Relaxed surfaces of Sc2AsSe (R-3m)

Miller indices refer to the conventional cell with roughly a = 3.9 Å, c = 19.0 Å. A slab's termination, or an adsorbate's site, needn't be the most stable one. Unless it was free, the lattice is the bulk crystal's, which may come from another functional.

A (10-14) slab (6 As, 12 Sc and 6 Se atoms), relaxed in r2SCAN:
24
Lattice="3.8618 0 0 0 7.7608 0 0 0 28.692" pbc="T T F"
As 1.931 5.828 7.348
Se 1.931 1.973 7.383
Sc 0 3.992 7.673
Sc 0 7.697 7.674
Sc 1.931 5.903 10.146
Sc 1.931 1.864 10.224
As 0 0.002 10.265
Se 0 3.888 10.294
Sc 0 0.056 12.92
As 1.931 1.923 12.955
Se 1.931 5.805 12.972
Sc 0 3.789 13.051
Sc 1.931 1.976 15.641
As 0 3.842 15.737
Se 0 7.721 15.72
Sc 1.931 5.709 15.772
Se 1.931 1.877 18.398
As 1.931 5.763 18.427
Sc 0 3.901 18.468
Sc 0 7.622 18.546
Sc 1.931 1.773 21.019
Sc 1.931 5.828 21.018
Se 0 3.792 21.309
As 0 7.698 21.344
